Relaxed surfaces of Hf5N2 (C2/c)

Miller indices refer to the conventional cell with roughly a = 14.3 Å, b = 5.5 Å, c = 6.1 Å, beta = 104.5°. A slab's termination, or an adsorbate's site, needn't be the most stable one. Unless it was free, the lattice is the bulk crystal's, which may come from another functional.

A (510) slab with Hf5 beyond the crystal's formula (Hf50N18), relaxed in r2SCAN:
68
Lattice="6.0953 0 0 -1.7746 15.3785 0 0 0 25.2757" pbc="T T F"
Hf 1.117 4.759 7.639
N 3.019 5.912 7.572
Hf 1.929 7.794 7.61
Hf 2.719 10.929 7.621
Hf 3.727 13.936 7.642
N -0.493 15.099 7.622
Hf 0.205 1.641 7.666
Hf 3.191 0.828 8.001
Hf 4.173 4.041 7.986
Hf 4.965 6.936 7.964
Hf -0.252 10.13 7.998
Hf 0.68 13.234 7.973
N -0.024 3.422 8.917
N 2.578 12.622 8.982
Hf 1.897 2.848 9.935
Hf 2.802 6.023 9.963
Hf 3.704 9.009 9.981
Hf 4.473 12.084 10.031
Hf -0.647 15.138 10.012
N 3.043 0.92 10.17
N -0.465 10.163 10.176
Hf 4.936 2.073 10.288
Hf -0.242 5.113 10.396
Hf 0.699 8.269 10.383
Hf 1.423 11.34 10.413
Hf 2.405 14.363 10.356
N 2.581 7.69 11.442
N 4.296 13.855 11.422
Hf 2.802 1.062 12.386
Hf -0.636 10.21 12.418
Hf 0.105 13.295 12.439
Hf 3.716 4.077 12.472
Hf 4.464 7.157 12.477
N -0.483 5.24 12.623
N 1.254 11.364 12.652
Hf 0.666 3.309 12.836
Hf 2.403 9.447 12.798
Hf 3.151 12.527 12.804
Hf 5.839 0.163 12.889
Hf 1.407 6.393 12.858
N 4.285 8.914 13.834
N 2.571 2.749 13.854
Hf 4.462 2.241 14.92
Hf 5.443 5.264 14.862
Hf 0.072 8.335 14.893
Hf 1.013 11.49 14.879
Hf 1.93 14.53 14.987
N 5.598 0.305 15.105
N 1.237 6.441 15.1
Hf 2.394 4.52 15.245
Hf 1.418 1.465 15.264
Hf 3.162 7.595 15.295
Hf 4.065 10.581 15.313
Hf -1.126 13.756 15.341
N 4.289 3.982 16.294
N 0.795 13.181 16.358
Hf 5.451 0.397 17.274
Hf 0.091 3.369 17.302
Hf 1.023 6.473 17.277
Hf 1.901 9.668 17.312
Hf 2.694 12.562 17.289
Hf 3.14 2.668 17.634
Hf -0.345 11.844 17.637
Hf 0.566 14.963 17.61
N 1.265 1.505 17.654
Hf 4.147 5.675 17.654
Hf 4.938 8.809 17.666
N 3.848 10.691 17.704

A (510) slab with Hf10 beyond the crystal's formula (Hf50N16), relaxed in r2SCAN:
66
Lattice="6.0953 0 0 -1.7746 15.3785 0 0 0 25.2757" pbc="T T F"
N 3.028 5.901 7.581
Hf 1.934 7.784 7.612
Hf 2.714 10.926 7.614
Hf 3.581 13.921 7.559
Hf 0.16 1.682 7.659
Hf 1.123 4.755 7.651
Hf 3.279 0.863 8.015
Hf 4.184 4.039 8.009
Hf 4.975 6.924 7.972
Hf -0.244 10.107 8.007
Hf 0.633 13.177 8.005
N -0.013 3.42 8.954
N 2.569 12.636 8.983
Hf 1.901 2.838 9.95
Hf 2.808 6.025 9.973
Hf 3.698 9.009 9.976
Hf 4.467 12.081 10.019
Hf -0.65 15.17 10
N 3.056 0.937 10.202
N -0.467 10.148 10.181
Hf 4.947 2.09 10.331
Hf -0.235 5.112 10.412
Hf 0.697 8.255 10.386
Hf 1.422 11.33 10.399
Hf 2.384 14.364 10.351
N 2.584 7.69 11.444
N 4.284 13.856 11.396
Hf 2.787 1.069 12.402
Hf -0.638 10.21 12.412
Hf 0.106 13.286 12.414
Hf 3.713 4.082 12.489
Hf 4.464 7.156 12.483
N -0.48 5.243 12.634
N 1.251 11.361 12.642
Hf 2.403 9.448 12.792
Hf 3.153 12.522 12.787
Hf 5.854 0.156 12.874
Hf 0.665 3.317 12.862
Hf 1.41 6.394 12.863
N 4.282 8.914 13.832
N 2.582 2.748 13.879
Hf 4.483 2.24 14.925
Hf 5.444 5.273 14.876
Hf 0.074 8.349 14.889
Hf 1.007 11.491 14.863
Hf 1.919 14.514 14.945
N 5.585 0.288 15.073
N 1.239 6.456 15.095
Hf 1.421 1.434 15.276
Hf 2.399 4.523 15.257
Hf 3.169 7.594 15.299
Hf 4.058 10.579 15.303
Hf -1.13 13.765 15.326
N 4.297 3.968 16.292
N 0.784 13.184 16.321
Hf 5.363 0.362 17.26
Hf 0.138 3.426 17.271
Hf 1.015 6.496 17.269
Hf 1.892 9.679 17.304
Hf 2.683 12.565 17.266
Hf -0.351 11.849 17.624
Hf 0.611 14.922 17.617
Hf 3.286 2.683 17.717
Hf 4.153 5.677 17.661
Hf 4.933 8.819 17.664
N 3.839 10.703 17.695

A (510) slab with Hf10 beyond the crystal's formula (Hf50N16), relaxed in r2SCAN:
66
Lattice="6.0953 0 0 -1.7746 15.3785 0 0 0 25.2757" pbc="T T F"
Hf 1.114 4.774 7.643
N 3.011 5.927 7.576
Hf 1.932 7.819 7.612
Hf 2.701 10.912 7.627
Hf 3.716 13.984 7.644
N -0.471 15.085 7.648
Hf 0.209 1.65 7.662
Hf 3.199 0.831 7.997
Hf 4.174 4.06 7.976
Hf 4.964 6.961 7.985
Hf -0.22 10.141 7.998
Hf 0.687 13.218 7.961
N -0.024 3.432 8.913
Hf 1.901 2.856 9.931
Hf 2.801 6.039 9.961
Hf 3.697 9.046 9.987
Hf 4.495 12.103 10.034
Hf -0.657 15.153 10.016
N 3.035 0.93 10.158
N -0.47 10.18 10.171
Hf 4.945 2.084 10.289
Hf -0.249 5.113 10.398
Hf 0.689 8.268 10.389
Hf 1.438 11.308 10.419
Hf 2.424 14.419 10.387
N 2.582 7.69 11.445
N 4.316 13.872 11.439
Hf 2.818 1.056 12.383
Hf -0.636 10.225 12.418
Hf 0.121 13.297 12.437
Hf 3.703 4.08 12.498
Hf 4.479 7.172 12.464
N -0.492 5.232 12.618
N 1.264 11.371 12.658
Hf 0.651 3.307 12.838
Hf 2.388 9.432 12.812
Hf 3.164 12.523 12.777
Hf 5.823 0.169 12.893
Hf 1.408 6.378 12.858
N 2.55 2.732 13.836
N 4.284 8.914 13.831
Hf 4.443 2.184 14.889
Hf 5.429 5.296 14.857
Hf 0.082 8.335 14.886
Hf 1.02 11.491 14.878
Hf 1.921 14.519 14.986
N 5.606 0.295 15.118
N 1.242 6.423 15.105
Hf 2.371 4.5 15.241
Hf 1.429 1.45 15.26
Hf 3.169 7.558 15.289
Hf 4.065 10.564 15.314
Hf -1.13 13.748 15.344
N 0.795 13.172 16.363
Hf 5.443 0.394 17.278
Hf 0.085 3.385 17.315
Hf 0.991 6.463 17.277
Hf 1.903 9.643 17.29
Hf 2.693 12.543 17.3
N 1.242 1.519 17.627
Hf 3.15 2.619 17.632
Hf 4.165 5.691 17.648
Hf -0.342 11.829 17.632
Hf 0.562 14.953 17.614
Hf 4.935 8.784 17.664
N 3.856 10.676 17.699

A (510) slab with Hf15 beyond the crystal's formula (Hf50N14), relaxed in r2SCAN:
64
Lattice="6.0953 0 0 -1.7746 15.3785 0 0 0 25.2757" pbc="T T F"
Hf 1.015 4.732 7.599
Hf 1.906 7.87 7.596
Hf 2.733 10.935 7.644
Hf 3.592 13.924 7.569
Hf 0.172 1.681 7.652
Hf 3.289 0.864 8.028
Hf 4.181 3.972 8.01
Hf 5.072 6.988 8.034
Hf -0.225 10.091 8.026
Hf 0.632 13.181 8.017
N -0.006 3.424 8.964
N 2.575 12.645 8.993
Hf 1.905 2.846 9.944
Hf 2.784 6.014 9.935
Hf 3.688 9.019 9.982
Hf 4.474 12.083 10.031
Hf -0.653 15.171 10
N 3.057 0.935 10.21
N -0.464 10.159 10.201
Hf 4.951 2.089 10.329
Hf -0.256 5.104 10.409
Hf 0.688 8.27 10.391
Hf 1.426 11.345 10.419
Hf 2.386 14.363 10.362
N 2.577 7.7 11.432
N 4.287 13.858 11.404
Hf 2.785 1.072 12.396
Hf -0.644 10.21 12.431
Hf 0.112 13.29 12.423
Hf 3.707 4.082 12.479
Hf 4.456 7.153 12.461
N -0.486 5.248 12.622
N 1.257 11.356 12.654
Hf 1.415 6.393 12.845
Hf 2.411 9.45 12.815
Hf 3.16 12.522 12.796
Hf 5.856 0.153 12.88
Hf 0.659 3.313 12.852
N 4.289 8.904 13.843
N 2.579 2.746 13.872
Hf 4.481 2.241 14.914
Hf 5.441 5.258 14.857
Hf 0.083 8.334 14.884
Hf 1.028 11.499 14.866
Hf 1.915 14.514 14.947
N 5.584 0.29 15.065
N 1.235 6.444 15.075
Hf 2.392 4.521 15.245
Hf 1.424 1.432 15.276
Hf 3.179 7.584 15.294
Hf 4.082 10.589 15.341
Hf -1.134 13.758 15.332
N 4.291 3.959 16.283
N 0.778 13.18 16.311
Hf 5.353 0.362 17.248
Hf 0.996 6.512 17.25
Hf 1.795 9.616 17.242
Hf 0.14 3.422 17.259
Hf 2.686 12.632 17.266
Hf 4.134 5.668 17.632
Hf 0.6 14.923 17.623
Hf 3.275 2.679 17.706
Hf 4.96 8.734 17.68
Hf -0.244 11.871 17.676

A (510) slab with Hf15 beyond the crystal's formula (Hf50N14), relaxed in r2SCAN:
64
Lattice="6.0953 0 0 -1.7746 15.3785 0 0 0 25.2757" pbc="T T F"
Hf 1.012 4.755 7.597
Hf 1.889 7.903 7.6
Hf 3.729 13.985 7.65
Hf 0.223 1.645 7.656
Hf 2.713 10.921 7.664
N -0.456 15.082 7.651
Hf 3.215 0.82 8.005
Hf 4.176 3.982 7.974
Hf 5.059 7.02 8.046
Hf -0.213 10.131 8.021
Hf 0.699 13.219 7.965
N -0.013 3.433 8.925
Hf 1.907 2.859 9.924
Hf 2.775 6.026 9.917
Hf 3.69 9.054 9.999
Hf -0.658 15.152 10.019
Hf 4.501 12.11 10.05
N 3.038 0.923 10.163
N -0.469 10.196 10.194
Hf 4.95 2.078 10.28
Hf -0.268 5.102 10.39
Hf 0.681 8.285 10.397
Hf 1.44 11.322 10.448
Hf 2.427 14.413 10.396
N 2.576 7.698 11.434
N 4.319 13.874 11.448
Hf 2.818 1.054 12.377
Hf 4.471 7.169 12.441
Hf -0.644 10.227 12.439
Hf 3.699 4.077 12.484
Hf 0.122 13.303 12.452
N -0.497 5.233 12.601
N 1.269 11.37 12.674
Hf 0.649 3.301 12.823
Hf 1.415 6.377 12.836
Hf 2.395 9.434 12.835
Hf 3.168 12.527 12.792
Hf 5.823 0.171 12.899
N 2.548 2.73 13.827
N 4.291 8.906 13.842
Hf 5.426 5.282 14.828
Hf 4.439 2.19 14.88
Hf 0.09 8.319 14.879
Hf 1.04 11.502 14.885
Hf 1.917 14.525 14.996
N 5.604 0.302 15.113
N 1.24 6.408 15.082
Hf 2.365 4.494 15.225
Hf 1.429 1.452 15.256
Hf 3.176 7.55 15.277
Hf 4.091 10.578 15.359
Hf -1.136 13.744 15.352
N 0.784 13.171 16.351
Hf 1.808 9.583 17.23
Hf 5.426 0.405 17.271
Hf 0.073 3.385 17.31
Hf 0.984 6.473 17.254
Hf 2.691 12.622 17.302
N 1.228 1.522 17.625
Hf 3.138 2.619 17.626
Hf 4.154 5.683 17.612
Hf 0.548 14.959 17.62
Hf 4.978 8.701 17.675
Hf -0.241 11.849 17.679
